Relaxed structures from a DFT study of these cases:
- MoCl5 adsorbed on a full inhibitor layer of 1,2,4-triazole (bound by triazole → C2H3N3*; 2.6 per nm²) on bare Mo(110)
- the reaction MoCl5 → MoCl4* + Cl* at a full inhibitor layer of 1,2,4-triazole (bound by triazole → C2H3N3*; 2.6 per nm²) on bare Mo(110)
- MoCl5 adsorbed on a full inhibitor layer of 1,2,4-triazole (bound by triazole → C2H3N3*; 2.6 per nm²), less one molecule per cell, on bare Mo(110)
- the reaction MoCl5 → MoCl4* + Cl* at a full inhibitor layer of 1,2,4-triazole (bound by triazole → C2H3N3*; 2.6 per nm²), less one molecule per cell, on bare Mo(110)

They can include metastable forms and reference structures, such as a clean host or a free molecule. Learned potentials proposed many of the starting structures, and made any amorphous part.

A slab (C8Cl5H12Mo89N12, net moment 2.7 μB), relaxed in r2SCAN+rVV10 with the first 44 atoms held:
126
Lattice="12.9631 0 0 -6.1003 11.8623 0 0 0 25" pbc="T T F"
Mo 6.482 0 6
Mo 9.15 0.539 6
Mo 11.819 1.078 6
Mo 1.525 1.618 6
Mo 4.194 2.157 6
Mo 6.863 2.696 6
Mo 9.532 3.235 6
Mo -0.762 3.774 6
Mo 1.906 4.314 6
Mo 4.575 4.853 6
Mo 7.244 5.392 6
Mo -3.05 5.931 6
Mo -0.381 6.47 6
Mo 2.288 7.01 6
Mo 4.957 7.549 6
Mo 7.625 8.088 6
Mo -2.669 8.627 6
Mo 0 9.166 6
Mo 2.669 9.706 6
Mo 5.338 10.245 6
Mo -4.957 10.784 6
Mo -2.288 11.323 6
Mo 0 0 8.223
Mo 2.669 0.539 8.223
Mo 5.338 1.078 8.223
Mo 8.007 1.618 8.223
Mo 10.676 2.157 8.223
Mo 0.381 2.696 8.223
Mo 3.05 3.235 8.223
Mo 5.719 3.774 8.223
Mo 8.388 4.314 8.223
Mo -1.906 4.853 8.223
Mo 0.763 5.392 8.223
Mo 3.431 5.931 8.223
Mo 6.1 6.47 8.223
Mo 8.769 7.01 8.223
Mo -1.525 7.549 8.223
Mo 1.144 8.088 8.223
Mo 3.813 8.627 8.223
Mo 6.482 9.166 8.223
Mo -3.813 9.706 8.223
Mo -1.144 10.245 8.223
Mo 1.525 10.784 8.223
Mo 4.194 11.323 8.223
Mo 1.502 1.633 10.439
Mo 4.166 2.181 10.447
Mo 6.884 2.668 10.38
Mo 9.521 3.25 10.418
Mo 7.262 5.37 10.4
Mo 7.616 8.068 10.41
Mo -2.686 8.643 10.431
Mo 2.665 9.724 10.448
Mo 5.351 10.216 10.445
Mo -4.94 10.779 10.434
Mo -2.285 11.325 10.442
Mo 9.149 0.542 10.503
Mo 11.81 1.069 10.467
Mo -0.737 3.775 10.465
Mo 1.927 4.322 10.482
Mo 4.583 4.861 10.457
Mo -3.021 5.972 10.464
Mo -0.376 6.465 10.501
Mo 2.286 7.02 10.517
Mo 4.944 7.531 10.502
Mo 0.032 9.165 10.475
Mo 0.368 11.858 10.484
Mo 8.37 4.37 12.484
Mo 12.927 0.03 12.57
Mo 5.399 1.193 12.583
Mo 2.992 3.233 12.616
Mo 5.745 3.758 12.57
Mo 6.22 6.474 12.607
Mo 1.124 8.054 12.636
Mo 6.469 9.183 12.649
Mo -3.94 9.711 12.562
Mo 2.722 0.546 12.651
Mo 8.036 1.677 12.651
Mo 10.656 2.312 12.686
Mo 0.441 2.674 12.66
Mo -1.958 4.75 12.717
Mo 0.782 5.386 12.708
Mo 8.781 7.03 12.661
Mo -1.544 7.716 12.731
Mo 3.791 8.73 12.66
Mo -1.217 10.227 12.707
Mo 4.168 11.279 12.725
Mo 3.409 5.943 12.818
Mo 1.456 10.832 12.795
N 12.146 1.542 13.929
N 4.318 4.251 13.906
N -2.781 10.744 13.931
N -0.175 6.87 14.117
N 9.31 1.89 14.33
N 4.938 6.416 14.296
N -2.95 7.35 14.336
N 5.248 8.753 14.331
N -0.069 11.083 14.288
C 5.268 5.067 14.506
C -0.645 5.57 14.5
C 11.84 0.376 14.589
C 9.367 0.505 14.629
C -3.048 5.971 14.601
C 5.603 0.522 14.717
C 5.733 7.485 14.657
Cl 2.154 9.121 14.671
N -1.937 5.175 14.755
N 4.467 11.7 14.787
C -2.84 11.844 14.757
N 4.313 0.815 14.985
H 9.238 2.521 15.124
H 0.04 4.945 15.071
H -3.004 7.988 15.129
H 5.139 9.417 15.096
H -0.093 10.41 15.073
H 9.081 5.634 15.218
Cl 2.285 5.678 15.212
H 8.586 0.104 15.277
H 6.318 1.109 15.293
H 6.481 11.81 15.269
H 2.402 0.126 15.409
H 5.782 4.778 15.423
H 6.385 7.37 15.521
Mo 0.714 7.407 16.113
Cl -0.958 9.053 16.541
Cl -0.31 5.927 17.562
Cl 2.271 8.149 17.68

A slab (C8Cl5H12Mo89N12, net moment 2.6 μB), relaxed in r2SCAN+rVV10 with the first 44 atoms held:
126
Lattice="12.9631 0 0 -6.1003 11.8623 0 0 0 25" pbc="T T F"
Mo 6.482 0 6
Mo 9.15 0.539 6
Mo 11.819 1.078 6
Mo 1.525 1.618 6
Mo 4.194 2.157 6
Mo 6.863 2.696 6
Mo 9.532 3.235 6
Mo -0.762 3.774 6
Mo 1.906 4.314 6
Mo 4.575 4.853 6
Mo 7.244 5.392 6
Mo -3.05 5.931 6
Mo -0.381 6.47 6
Mo 2.288 7.01 6
Mo 4.957 7.549 6
Mo 7.625 8.088 6
Mo -2.669 8.627 6
Mo 0 9.166 6
Mo 2.669 9.706 6
Mo 5.338 10.245 6
Mo -4.957 10.784 6
Mo -2.288 11.323 6
Mo 0 0 8.223
Mo 2.669 0.539 8.223
Mo 5.338 1.078 8.223
Mo 8.007 1.618 8.223
Mo 10.676 2.157 8.223
Mo 0.381 2.696 8.223
Mo 3.05 3.235 8.223
Mo 5.719 3.774 8.223
Mo 8.388 4.314 8.223
Mo -1.906 4.853 8.223
Mo 0.763 5.392 8.223
Mo 3.431 5.931 8.223
Mo 6.1 6.47 8.223
Mo 8.769 7.01 8.223
Mo -1.525 7.549 8.223
Mo 1.144 8.088 8.223
Mo 3.813 8.627 8.223
Mo 6.482 9.166 8.223
Mo -3.813 9.706 8.223
Mo -1.144 10.245 8.223
Mo 1.525 10.784 8.223
Mo 4.194 11.323 8.223
Mo 6.866 2.684 10.417
Mo 9.527 3.259 10.434
Mo 1.932 4.295 10.443
Mo 7.254 5.369 10.419
Mo 2.265 7.033 10.441
Mo 7.617 8.052 10.414
Mo -2.676 8.653 10.437
Mo 5.35 10.22 10.445
Mo -4.957 10.771 10.426
Mo -2.311 11.352 10.43
Mo 6.469 0.001 10.49
Mo 9.155 0.555 10.496
Mo 11.813 1.076 10.461
Mo 1.51 1.622 10.468
Mo 4.195 2.166 10.511
Mo -0.737 3.76 10.458
Mo 4.561 4.87 10.466
Mo -3.022 5.96 10.472
Mo -0.376 6.458 10.454
Mo 4.944 7.554 10.477
Mo -0.002 9.168 10.461
Mo 2.649 9.737 10.455
Mo 8.411 4.388 12.514
Mo -3.944 9.682 12.525
Mo 12.907 0.016 12.565
Mo 5.753 3.791 12.628
Mo 0.739 5.442 12.582
Mo 6.194 6.488 12.646
Mo -1.549 7.61 12.623
Mo 3.774 8.663 12.606
Mo 2.659 0.523 12.688
Mo 5.429 1.07 12.666
Mo 8.047 1.672 12.679
Mo 10.68 2.312 12.691
Mo 0.427 2.682 12.672
Mo 3.007 3.189 12.704
Mo 3.365 5.959 12.663
Mo 8.801 7.019 12.664
Mo 1.173 8.088 12.65
Mo 6.459 9.166 12.678
Mo -1.164 10.319 12.708
Mo 1.523 10.727 12.665
Mo 4.119 11.246 12.73
Mo -1.914 4.754 12.8
N 4.168 4.434 13.849
N 12.162 1.529 13.921
N -0.081 6.937 13.932
N -2.789 10.491 13.989
N 9.379 1.868 14.327
N 4.753 6.562 14.258
N -2.878 7.313 14.318
N 5.109 8.875 14.319
N 0.137 10.079 14.32
C 5.121 5.227 14.472
C 11.886 0.378 14.607
C -0.382 5.776 14.612
C 5.603 7.608 14.615
C 9.415 0.493 14.652
Cl 6.232 2.394 14.735
C -2.832 5.945 14.67
C -0.377 11.372 14.669
N 4.514 11.68 14.777
Cl 2.491 1.917 14.871
N -1.652 5.267 14.855
H 6.532 0.142 15.009
H 9.207 2.498 15.107
H -2.993 7.981 15.075
H 0.145 9.378 15.057
H 5.032 9.566 15.062
C -2.619 10.953 15.225
H 12.624 0 15.319
H 8.643 0.123 15.328
H 0.378 5.323 15.254
H 9.32 5.559 15.287
H 5.594 4.938 15.411
H 6.224 7.464 15.497
N -1.464 11.499 15.588
H -3.441 10.993 15.937
Mo 4.549 1.476 16.677
Cl 4.286 3.723 17.296
Cl 6.501 0.985 17.809
Cl 2.973 0.602 18.118

A slab (C8Cl5H12Mo89N12, net moment 2.7 μB), relaxed in r2SCAN+rVV10 with the first 44 atoms held:
126
Lattice="12.9631 0 0 -6.1003 11.8623 0 0 0 25" pbc="T T F"
Mo 6.482 0 6
Mo 9.15 0.539 6
Mo 11.819 1.078 6
Mo 1.525 1.618 6
Mo 4.194 2.157 6
Mo 6.863 2.696 6
Mo 9.532 3.235 6
Mo -0.762 3.774 6
Mo 1.906 4.314 6
Mo 4.575 4.853 6
Mo 7.244 5.392 6
Mo -3.05 5.931 6
Mo -0.381 6.47 6
Mo 2.288 7.01 6
Mo 4.957 7.549 6
Mo 7.625 8.088 6
Mo -2.669 8.627 6
Mo 0 9.166 6
Mo 2.669 9.706 6
Mo 5.338 10.245 6
Mo -4.957 10.784 6
Mo -2.288 11.323 6
Mo 0 0 8.223
Mo 2.669 0.539 8.223
Mo 5.338 1.078 8.223
Mo 8.007 1.618 8.223
Mo 10.676 2.157 8.223
Mo 0.381 2.696 8.223
Mo 3.05 3.235 8.223
Mo 5.719 3.774 8.223
Mo 8.388 4.314 8.223
Mo -1.906 4.853 8.223
Mo 0.763 5.392 8.223
Mo 3.431 5.931 8.223
Mo 6.1 6.47 8.223
Mo 8.769 7.01 8.223
Mo -1.525 7.549 8.223
Mo 1.144 8.088 8.223
Mo 3.813 8.627 8.223
Mo 6.482 9.166 8.223
Mo -3.813 9.706 8.223
Mo -1.144 10.245 8.223
Mo 1.525 10.784 8.223
Mo 4.194 11.323 8.223
Mo 1.503 1.632 10.439
Mo 4.166 2.181 10.446
Mo 6.885 2.668 10.379
Mo 9.522 3.249 10.417
Mo 7.262 5.369 10.4
Mo 7.615 8.068 10.41
Mo -2.687 8.643 10.431
Mo 2.664 9.723 10.449
Mo 5.351 10.216 10.446
Mo -4.94 10.779 10.434
Mo -2.284 11.325 10.442
Mo 9.15 0.541 10.502
Mo 11.811 1.069 10.466
Mo -0.735 3.775 10.466
Mo 1.927 4.323 10.483
Mo 4.584 4.861 10.456
Mo -3.02 5.974 10.464
Mo -0.377 6.467 10.501
Mo 2.285 7.02 10.519
Mo 4.944 7.531 10.501
Mo 0.032 9.164 10.476
Mo 0.368 11.858 10.484
Mo 8.369 4.37 12.481
Mo 12.929 0.03 12.569
Mo 5.4 1.192 12.585
Mo 8.037 1.676 12.649
Mo 2.994 3.231 12.614
Mo 5.747 3.757 12.569
Mo 6.219 6.474 12.608
Mo 1.123 8.05 12.638
Mo 6.469 9.181 12.648
Mo -3.94 9.711 12.561
Mo 2.725 0.544 12.65
Mo 10.656 2.311 12.684
Mo 0.443 2.671 12.659
Mo -1.957 4.749 12.715
Mo 0.787 5.382 12.72
Mo 8.78 7.028 12.659
Mo -1.543 7.715 12.735
Mo 3.794 8.729 12.66
Mo -1.216 10.224 12.707
Mo 4.171 11.278 12.726
Mo 3.412 5.941 12.815
Mo 1.456 10.838 12.794
N 12.146 1.54 13.928
N 4.322 4.247 13.906
N -2.781 10.74 13.932
N -0.188 6.867 14.128
N 9.31 1.891 14.329
N 4.936 6.415 14.297
N -2.955 7.349 14.338
N 5.251 8.752 14.331
N -0.068 11.083 14.287
C 5.269 5.066 14.505
C -0.658 5.564 14.501
C 11.837 0.374 14.586
C 9.365 0.507 14.629
C -3.059 5.969 14.597
C 5.602 0.521 14.718
C 5.735 7.483 14.656
Cl 2.16 9.123 14.671
N -1.951 5.17 14.753
N 4.464 11.701 14.789
C -2.841 11.84 14.758
N 4.311 0.814 14.983
H 9.24 2.524 15.121
H 0.02 4.942 15.083
H -3.021 7.985 15.131
H 5.141 9.415 15.097
H -0.09 10.411 15.073
H 9.067 5.633 15.211
Cl 2.267 5.66 15.178
H 8.583 0.109 15.277
H 6.315 1.106 15.297
H 6.48 11.804 15.262
H 2.401 0.123 15.408
H 5.786 4.779 15.422
H 6.385 7.367 15.521
Mo 0.739 7.42 16.105
Cl -0.908 9.08 16.563
Cl -0.303 5.936 17.542
Cl 2.337 8.084 17.669

A slab (C8H12Mo88N12), relaxed in r2SCAN+rVV10 with the first 44 atoms held:
120
Lattice="12.9631 0 0 -6.1003 11.8623 0 0 0 22.5" pbc="T T F"
Mo 6.482 0 6
Mo 9.15 0.539 6
Mo 11.819 1.078 6
Mo 1.525 1.618 6
Mo 4.194 2.157 6
Mo 6.863 2.696 6
Mo 9.532 3.235 6
Mo -0.762 3.774 6
Mo 1.906 4.314 6
Mo 4.575 4.853 6
Mo 7.244 5.392 6
Mo -3.05 5.931 6
Mo -0.381 6.47 6
Mo 2.288 7.01 6
Mo 4.957 7.549 6
Mo 7.625 8.088 6
Mo -2.669 8.627 6
Mo 0 9.166 6
Mo 2.669 9.706 6
Mo 5.338 10.245 6
Mo -4.957 10.784 6
Mo -2.288 11.323 6
Mo 0 0 8.223
Mo 2.669 0.539 8.223
Mo 5.338 1.078 8.223
Mo 8.007 1.618 8.223
Mo 10.676 2.157 8.223
Mo 0.381 2.696 8.223
Mo 3.05 3.235 8.223
Mo 5.719 3.774 8.223
Mo 8.388 4.314 8.223
Mo -1.906 4.853 8.223
Mo 0.763 5.392 8.223
Mo 3.431 5.931 8.223
Mo 6.1 6.47 8.223
Mo 8.769 7.01 8.223
Mo -1.525 7.549 8.223
Mo 1.144 8.088 8.223
Mo 3.813 8.627 8.223
Mo 6.482 9.166 8.223
Mo -3.813 9.706 8.223
Mo -1.144 10.245 8.223
Mo 1.525 10.784 8.223
Mo 4.194 11.323 8.223
Mo 1.481 1.63 10.416
Mo 4.178 2.182 10.448
Mo 6.864 2.664 10.42
Mo 9.52 3.253 10.44
Mo 1.925 4.303 10.435
Mo 7.261 5.367 10.424
Mo 7.632 8.06 10.45
Mo -2.688 8.647 10.436
Mo 0.024 9.162 10.44
Mo 2.662 9.73 10.433
Mo 5.367 10.216 10.447
Mo -4.943 10.761 10.44
Mo 9.152 0.555 10.498
Mo 11.8 1.07 10.461
Mo -0.756 3.768 10.451
Mo 4.579 4.87 10.468
Mo -3.019 5.964 10.487
Mo -0.385 6.463 10.469
Mo 2.282 7.026 10.46
Mo 4.952 7.542 10.486
Mo -2.281 11.351 10.463
Mo 0.367 11.853 10.512
Mo 8.372 4.35 12.508
Mo 12.929 0.043 12.582
Mo 2.664 0.539 12.567
Mo 0.439 2.698 12.647
Mo 2.945 3.237 12.619
Mo 5.694 3.757 12.623
Mo 0.751 5.416 12.596
Mo 1.202 8.071 12.634
Mo 3.779 8.673 12.613
Mo -3.897 9.733 12.618
Mo 8.004 1.659 12.687
Mo 10.661 2.292 12.706
Mo 3.398 5.934 12.682
Mo 6.219 6.461 12.674
Mo 8.814 7.014 12.689
Mo -1.514 7.707 12.697
Mo 6.491 9.171 12.668
Mo -1.148 10.146 12.699
Mo 1.51 10.775 12.697
Mo 4.122 11.231 12.713
Mo 5.374 1.223 12.764
Mo -1.932 4.737 12.797
N -0.782 1.567 13.936
N 4.18 4.307 13.911
N -0.053 6.925 13.947
N -2.659 10.885 13.931
N 9.345 1.779 14.342
N 4.777 6.467 14.294
N -2.862 7.31 14.349
N 5.138 8.793 14.313
N 0.174 10.617 14.348
C 5.144 5.119 14.502
C 3.705 0.199 14.593
C 9.485 0.394 14.642
C 11.965 0.414 14.636
C -0.372 5.755 14.6
C 5.623 7.522 14.637
C 6.165 0.135 14.666
C -2.823 5.933 14.667
N 4.954 0.766 14.822
N 4.618 11.648 14.776
N -1.643 5.248 14.852
H 5.084 9.501 15.043
H 9.287 2.405 15.142
H -3.014 7.954 15.119
H 0.272 9.979 15.134
H 2.93 0.63 15.234
H 0.387 5.284 15.231
H 6.933 0.564 15.307
H 9.328 5.544 15.281
H 2.636 11.812 15.298
H 12.702 0.089 15.372
H 5.629 4.841 15.441
H 6.24 7.4 15.526

A slab (C8Cl5H12Mo89N12, net moment 2 μB), relaxed in r2SCAN+rVV10 with the first 44 atoms held:
126
Lattice="12.9631 0 0 -6.1003 11.8623 0 0 0 25" pbc="T T F"
Mo 6.482 0 6
Mo 9.15 0.539 6
Mo 11.819 1.078 6
Mo 1.525 1.618 6
Mo 4.194 2.157 6
Mo 6.863 2.696 6
Mo 9.532 3.235 6
Mo -0.762 3.774 6
Mo 1.906 4.314 6
Mo 4.575 4.853 6
Mo 7.244 5.392 6
Mo -3.05 5.931 6
Mo -0.381 6.47 6
Mo 2.288 7.01 6
Mo 4.957 7.549 6
Mo 7.625 8.088 6
Mo -2.669 8.627 6
Mo 0 9.166 6
Mo 2.669 9.706 6
Mo 5.338 10.245 6
Mo -4.957 10.784 6
Mo -2.288 11.323 6
Mo 0 0 8.223
Mo 2.669 0.539 8.223
Mo 5.338 1.078 8.223
Mo 8.007 1.618 8.223
Mo 10.676 2.157 8.223
Mo 0.381 2.696 8.223
Mo 3.05 3.235 8.223
Mo 5.719 3.774 8.223
Mo 8.388 4.314 8.223
Mo -1.906 4.853 8.223
Mo 0.763 5.392 8.223
Mo 3.431 5.931 8.223
Mo 6.1 6.47 8.223
Mo 8.769 7.01 8.223
Mo -1.525 7.549 8.223
Mo 1.144 8.088 8.223
Mo 3.813 8.627 8.223
Mo 6.482 9.166 8.223
Mo -3.813 9.706 8.223
Mo -1.144 10.245 8.223
Mo 1.525 10.784 8.223
Mo 4.194 11.323 8.223
Mo 6.865 2.673 10.431
Mo -0.758 3.763 10.449
Mo 1.93 4.294 10.426
Mo 7.255 5.355 10.434
Mo 7.623 8.051 10.431
Mo -2.696 8.646 10.428
Mo 0.021 9.16 10.437
Mo 2.646 9.718 10.409
Mo 5.365 10.211 10.446
Mo 9.157 0.534 10.481
Mo 11.82 1.09 10.454
Mo 1.505 1.641 10.464
Mo 4.194 2.195 10.462
Mo 9.521 3.233 10.458
Mo 4.572 4.861 10.477
Mo -3.026 5.954 10.47
Mo -0.382 6.459 10.462
Mo 2.28 7.011 10.453
Mo 4.952 7.547 10.464
Mo -4.965 10.768 10.452
Mo -2.281 11.344 10.451
Mo 0.38 11.86 10.524
Mo 8.468 4.39 12.544
Mo 2.705 0.488 12.571
Mo 0.749 5.438 12.563
Mo 3.361 5.983 12.627
Mo 6.146 6.456 12.613
Mo 1.161 8.087 12.632
Mo 3.721 8.69 12.581
Mo -3.931 9.694 12.588
Mo 4.107 11.225 12.568
Mo 5.315 1.166 12.732
Mo 10.718 2.197 12.699
Mo 0.507 2.676 12.668
Mo 3.063 3.384 12.716
Mo 5.799 3.679 12.722
Mo 8.794 7.002 12.668
Mo -1.545 7.685 12.665
Mo 6.475 9.132 12.652
Mo -1.182 10.157 12.695
Mo 1.417 10.777 12.702
Mo 6.769 11.857 12.653
Mo 8.055 1.617 12.792
Mo -1.898 4.721 12.784
N -0.732 1.617 13.912
N -0.068 6.929 13.921
N -2.726 10.745 13.915
N 4.705 6.518 14.234
N 9.557 1.381 14.312
N 4.462 4.129 14.264
N -2.874 7.308 14.329
N 5.046 8.855 14.278
N 0.061 10.721 14.376
C 5.24 5.256 14.51
Cl 7.579 3.402 14.552
C -0.377 5.76 14.58
C 5.524 7.594 14.588
C 9.949 0.067 14.716
C 5.929 0.221 14.7
C -2.824 5.936 14.664
C -2.66 11.858 14.678
C 12.299 0.553 14.77
N -1.646 5.255 14.827
N 4.635 0.734 14.876
Cl 1.713 2.974 14.861
H 5.133 9.587 14.988
N 5.126 11.608 15.017
H 9.501 2.028 15.103
H -3.026 7.956 15.096
H 0.387 5.29 15.207
H 0.124 10.085 15.169
H 9.333 5.542 15.279
H 3.109 11.35 15.27
H 2.678 0.204 15.427
H 0.193 0.436 15.431
H 6.64 0.714 15.362
H 5.921 5.206 15.359
H 6.145 7.458 15.471
Mo 4.137 2.712 15.802
Cl 6.089 2.508 17.05
Cl 3.552 4.699 16.981
Cl 2.954 1.494 17.458

A slab (C6Cl5H9Mo89N9, net moment 0.9 μB), relaxed in r2SCAN+rVV10 with the first 44 atoms held:
118
Lattice="12.9631 0 0 -6.1003 11.8623 0 0 0 25" pbc="T T F"
Mo 6.482 0 6
Mo 9.15 0.539 6
Mo 11.819 1.078 6
Mo 1.525 1.618 6
Mo 4.194 2.157 6
Mo 6.863 2.696 6
Mo 9.532 3.235 6
Mo -0.762 3.774 6
Mo 1.906 4.314 6
Mo 4.575 4.853 6
Mo 7.244 5.392 6
Mo -3.05 5.931 6
Mo -0.381 6.47 6
Mo 2.288 7.01 6
Mo 4.957 7.549 6
Mo 7.625 8.088 6
Mo -2.669 8.627 6
Mo 0 9.166 6
Mo 2.669 9.706 6
Mo 5.338 10.245 6
Mo -4.957 10.784 6
Mo -2.288 11.323 6
Mo 0 0 8.223
Mo 2.669 0.539 8.223
Mo 5.338 1.078 8.223
Mo 8.007 1.618 8.223
Mo 10.676 2.157 8.223
Mo 0.381 2.696 8.223
Mo 3.05 3.235 8.223
Mo 5.719 3.774 8.223
Mo 8.388 4.314 8.223
Mo -1.906 4.853 8.223
Mo 0.763 5.392 8.223
Mo 3.431 5.931 8.223
Mo 6.1 6.47 8.223
Mo 8.769 7.01 8.223
Mo -1.525 7.549 8.223
Mo 1.144 8.088 8.223
Mo 3.813 8.627 8.223
Mo 6.482 9.166 8.223
Mo -3.813 9.706 8.223
Mo -1.144 10.245 8.223
Mo 1.525 10.784 8.223
Mo 4.194 11.323 8.223
Mo 1.494 1.618 10.438
Mo 6.869 2.682 10.405
Mo 9.514 3.256 10.441
Mo 1.929 4.299 10.445
Mo 7.257 5.377 10.42
Mo -2.681 8.647 10.441
Mo 5.353 10.221 10.449
Mo -4.942 10.77 10.437
Mo -2.298 11.324 10.416
Mo 9.146 0.554 10.51
Mo 11.803 1.067 10.458
Mo 4.183 2.168 10.468
Mo -0.745 3.761 10.455
Mo 4.572 4.858 10.491
Mo -3.017 5.966 10.483
Mo -0.378 6.462 10.467
Mo 2.28 7.025 10.464
Mo 4.953 7.551 10.491
Mo 7.638 8.084 10.456
Mo 0.006 9.146 10.451
Mo 2.651 9.727 10.453
Mo 0.379 11.856 10.462
Mo 12.883 0.024 12.542
Mo 8.368 4.362 12.519
Mo 2.657 0.572 12.618
Mo 5.336 1.083 12.574
Mo 0.389 2.69 12.632
Mo 5.71 3.797 12.612
Mo 0.754 5.423 12.593
Mo 3.781 8.663 12.615
Mo -1.147 10.25 12.622
Mo 1.498 10.787 12.647
Mo 7.987 1.66 12.695
Mo 10.627 2.313 12.7
Mo 2.967 3.203 12.702
Mo 3.394 5.932 12.7
Mo 6.201 6.484 12.657
Mo 8.813 7.023 12.651
Mo -1.56 7.66 12.685
Mo 1.183 8.069 12.654
Mo 6.469 9.174 12.677
Mo -3.862 9.797 12.683
Mo 4.12 11.237 12.734
Mo -1.935 4.73 12.782
N 12.135 1.531 13.917
N 4.21 4.349 13.907
N -0.099 6.891 13.92
N 9.313 1.869 14.342
N 4.79 6.494 14.299
N -2.891 7.226 14.333
N 5.131 8.818 14.323
C 5.165 5.154 14.51
C 11.841 0.375 14.588
C 9.369 0.487 14.648
C -0.392 5.72 14.594
C 5.633 7.553 14.639
C -2.834 5.858 14.663
Cl 0.12 10.138 14.801
Mo -1.965 11.613 14.809
N 4.474 11.689 14.797
Cl 5.904 1.523 14.938
Cl 2.467 1.589 14.901
N -1.649 5.196 14.858
H 9.184 2.492 15.135
H -3.037 7.885 15.096
H 5.06 9.51 15.066
H 0.381 5.272 15.224
Cl -3.896 10.051 15.16
H 6.501 11.803 15.245
H 8.582 0.09 15.288
H 9.312 5.454 15.262
H 5.665 4.875 15.438
H 6.257 7.434 15.524
Cl -1.809 11.533 17.199

A slab (C6Cl5H9Mo89N9, net moment 0.9 μB), relaxed in r2SCAN+rVV10 with the first 44 atoms held:
118
Lattice="12.9631 0 0 -6.1003 11.8623 0 0 0 25" pbc="T T F"
Mo 6.482 0 6
Mo 9.15 0.539 6
Mo 11.819 1.078 6
Mo 1.525 1.618 6
Mo 4.194 2.157 6
Mo 6.863 2.696 6
Mo 9.532 3.235 6
Mo -0.762 3.774 6
Mo 1.906 4.314 6
Mo 4.575 4.853 6
Mo 7.244 5.392 6
Mo -3.05 5.931 6
Mo -0.381 6.47 6
Mo 2.288 7.01 6
Mo 4.957 7.549 6
Mo 7.625 8.088 6
Mo -2.669 8.627 6
Mo 0 9.166 6
Mo 2.669 9.706 6
Mo 5.338 10.245 6
Mo -4.957 10.784 6
Mo -2.288 11.323 6
Mo 0 0 8.223
Mo 2.669 0.539 8.223
Mo 5.338 1.078 8.223
Mo 8.007 1.618 8.223
Mo 10.676 2.157 8.223
Mo 0.381 2.696 8.223
Mo 3.05 3.235 8.223
Mo 5.719 3.774 8.223
Mo 8.388 4.314 8.223
Mo -1.906 4.853 8.223
Mo 0.763 5.392 8.223
Mo 3.431 5.931 8.223
Mo 6.1 6.47 8.223
Mo 8.769 7.01 8.223
Mo -1.525 7.549 8.223
Mo 1.144 8.088 8.223
Mo 3.813 8.627 8.223
Mo 6.482 9.166 8.223
Mo -3.813 9.706 8.223
Mo -1.144 10.245 8.223
Mo 1.525 10.784 8.223
Mo 4.194 11.323 8.223
Mo 1.492 1.618 10.438
Mo 6.869 2.682 10.405
Mo 9.514 3.256 10.442
Mo 1.928 4.299 10.444
Mo 7.257 5.377 10.421
Mo -2.681 8.647 10.443
Mo 5.354 10.22 10.45
Mo -4.942 10.768 10.438
Mo -2.298 11.324 10.417
Mo 9.147 0.553 10.51
Mo 11.803 1.066 10.458
Mo 4.182 2.169 10.465
Mo -0.746 3.762 10.455
Mo 4.572 4.858 10.491
Mo -3.017 5.967 10.484
Mo -0.378 6.463 10.468
Mo 2.28 7.025 10.465
Mo 4.954 7.55 10.493
Mo 7.639 8.084 10.459
Mo 0.005 9.146 10.453
Mo 2.651 9.726 10.454
Mo 0.38 11.855 10.461
Mo 12.882 0.023 12.542
Mo 8.366 4.361 12.519
Mo 2.657 0.574 12.616
Mo 5.336 1.083 12.567
Mo 0.389 2.689 12.631
Mo 5.708 3.796 12.613
Mo 0.755 5.424 12.593
Mo 3.781 8.662 12.617
Mo -1.146 10.251 12.625
Mo 1.499 10.788 12.646
Mo 7.988 1.659 12.694
Mo 10.628 2.313 12.699
Mo 2.965 3.204 12.695
Mo 3.394 5.933 12.7
Mo 6.2 6.481 12.663
Mo 8.812 7.023 12.651
Mo -1.561 7.66 12.687
Mo 1.183 8.069 12.656
Mo 6.47 9.172 12.682
Mo -3.86 9.8 12.689
Mo 4.121 11.235 12.735
Mo -1.934 4.728 12.783
N 12.136 1.532 13.918
N 4.203 4.346 13.902
N -0.099 6.891 13.921
N 9.316 1.87 14.342
N 4.787 6.486 14.305
N -2.893 7.224 14.333
N 5.131 8.809 14.326
C 5.156 5.142 14.517
C 11.842 0.375 14.588
C -0.393 5.718 14.594
C 5.632 7.545 14.645
C 9.371 0.488 14.65
C -2.835 5.857 14.663
Cl 0.122 10.148 14.807
Mo -1.955 11.636 14.806
N 4.474 11.69 14.797
Cl 5.918 1.545 14.92
Cl 2.465 1.599 14.893
N -1.65 5.195 14.859
H 9.185 2.494 15.132
H -3.04 7.885 15.095
H 5.06 9.504 15.068
H 0.381 5.268 15.221
Cl -3.873 10.06 15.171
H 6.501 11.803 15.245
H 8.582 0.091 15.288
H 9.311 5.453 15.262
H 5.644 4.853 15.449
H 6.255 7.427 15.53
Cl -1.798 11.604 17.196
